Relaxed structures: Cmcm CaAg(001) on Pm-3m HfIr3(110)

2 cells of CaAg(001) on 2 of HfIr3(110), with [100] along [001]; the film is strained by −1.3% and −1.5% in the plane and +1.3% along its normal. The learned potential PET-MAD placed the film on the substrate, for up to three pairs of terminations. DFT then relaxed up to 6 Å on each side of the interface, with the rest of the substrate held and the rest of the film rigid, and the same atoms of each slab alone.

The interface (10 Ag, 10 Ca, 10 Hf and 30 Ir atoms), relaxed in r2SCAN+rVV10:
60
Lattice="3.926 0 0 0 11.1044 0 0 0 38.4" pbc="T T F"
Hf 0 2.776 7.392
Ir 0.001 5.548 7.409
Hf 0 8.328 7.392
Ir 0.001 11.1 7.409
Ir 1.963 1.383 8.63
Ir 1.964 4.165 8.626
Ir 1.963 6.935 8.63
Ir 1.964 9.717 8.626
Ir 0.002 2.775 10.037
Ir 0.002 8.327 10.037
Hf 3.923 0 10.092
Hf 3.923 5.552 10.092
Ir 1.963 1.394 11.452
Ir 1.963 4.156 11.454
Ir 1.963 6.946 11.452
Ir 1.963 9.708 11.454
Ir 0 0 12.847
Hf 0 2.776 12.847
Ir 0 5.552 12.847
Hf 0 8.328 12.847
Ir 1.963 1.388 14.235
Ir 1.963 4.164 14.235
Ir 1.963 6.94 14.235
Ir 1.963 9.716 14.235
Ir 0 2.776 15.605
Hf 0 5.556 15.623
Ir 3.926 8.325 15.623
Hf 0 11.1 15.614
Ir 1.963 1.373 16.977
Ir 1.963 4.18 16.984
Ir 1.963 6.935 17.024
Ir 1.963 9.718 17.018
Hf 0 2.769 18.341
Hf 0 8.319 18.385
Ir 3.926 11.098 18.412
Ir 3.926 5.557 18.456
Ir 1.962 1.443 19.688
Ir 1.963 4.117 19.681
Ir 1.962 6.948 19.815
Ir 1.962 9.664 19.755
Ag 3.926 8.335 21.345
Ca 3.925 0.192 21.361
Ca 3.925 5.273 21.5
Ag 1.96 2.76 22.001
Ca 1.962 7.829 23.73
Ag 1.96 4.671 24.049
Ag 3.925 10.137 24.096
Ca 3.922 2.268 24.22
Ag 1.959 3.024 26.401
Ca 3.924 5.446 26.401
Ag 3.922 8.576 26.401
Ca 1.961 10.999 26.401
Ca 3.925 2.275 28.74
Ag 1.962 4.709 28.744
Ca 1.961 7.828 28.74
Ag 3.925 10.261 28.744
Ag 1.96 2.947 31.001
Ca 3.923 5.383 31.038
Ag 3.923 8.499 31.001
Ca 1.96 10.935 31.038

The strained slab of Cmcm CaAg(001) alone (10 Ag and 10 Ca atoms), relaxed in r2SCAN+rVV10:
20
Lattice="3.926 0 0 0 11.1044 0 0 0 22.4" pbc="T T F"
Ag 1.951 2.902 6.625
Ca 3.915 5.327 6.557
Ag 3.919 8.454 6.627
Ca 1.957 10.879 6.554
Ag 1.953 4.64 8.848
Ag 3.92 10.194 8.848
Ca 3.916 2.218 8.876
Ca 1.956 7.772 8.877
Ag 1.953 2.983 11.206
Ca 3.919 5.405 11.205
Ag 3.916 8.535 11.206
Ca 1.956 10.958 11.205
Ca 3.919 2.234 13.545
Ag 1.956 4.668 13.548
Ca 1.956 7.787 13.545
Ag 3.919 10.22 13.548
Ag 1.954 2.906 15.806
Ca 3.917 5.342 15.843
Ag 3.917 8.458 15.806
Ca 1.954 10.894 15.843

The interface (10 Ag, 10 Ca, 10 Hf and 30 Ir atoms), relaxed in r2SCAN+rVV10:
60
Lattice="3.926 0 0 0 11.1044 0 0 0 38.4" pbc="T T F"
Ir 1.966 4.157 7.249
Ir 1.966 9.709 7.249
Ir 1.963 1.401 7.251
Ir 1.963 6.953 7.251
Ir 0.003 2.779 8.449
Ir 0.003 8.332 8.449
Hf 3.926 0.004 8.508
Hf 3.926 5.556 8.508
Ir 1.964 1.38 9.895
Ir 1.962 4.173 9.896
Ir 1.964 6.932 9.895
Ir 1.962 9.725 9.896
Ir 0.002 0.001 11.287
Hf 3.924 2.778 11.277
Ir 0.002 5.553 11.287
Hf 3.924 8.33 11.277
Ir 1.963 1.388 12.669
Ir 1.963 4.164 12.669
Ir 1.963 6.94 12.669
Ir 1.963 9.716 12.669
Hf 0 0 14.057
Ir 0 2.776 14.057
Hf 0 5.552 14.057
Ir 0 8.328 14.057
Ir 1.963 1.393 15.449
Ir 1.963 4.169 15.458
Ir 1.963 6.942 15.461
Ir 1.963 9.715 15.451
Ir 0 0.002 16.822
Hf 0 2.786 16.779
Hf 0 8.322 16.789
Ir 0 5.547 16.861
Ir 1.963 1.418 18.262
Ir 1.963 4.152 18.301
Ir 1.963 6.958 18.295
Ir 1.963 9.693 18.252
Hf 0 11.1 19.443
Ir 3.926 2.769 19.541
Hf 3.925 5.55 19.521
Ir 0 8.34 19.528
Ag 1.96 6.937 21.308
Ca 1.961 3.446 21.597
Ag 3.923 1.175 21.995
Ca 3.92 9.129 22.173
Ca 3.922 5.921 23.915
Ag 3.922 2.839 24.219
Ag 1.958 8.241 24.222
Ca 1.958 0.428 24.26
Ag 3.92 1.155 26.532
Ca 1.959 3.577 26.532
Ag 1.957 6.707 26.532
Ca 3.922 9.129 26.532
Ca 1.959 0.406 28.871
Ag 3.923 2.84 28.875
Ca 3.922 5.958 28.871
Ag 1.96 8.392 28.875
Ag 3.921 1.078 31.132
Ag 1.958 6.63 31.132
Ca 1.958 3.513 31.169
Ca 3.921 9.066 31.169
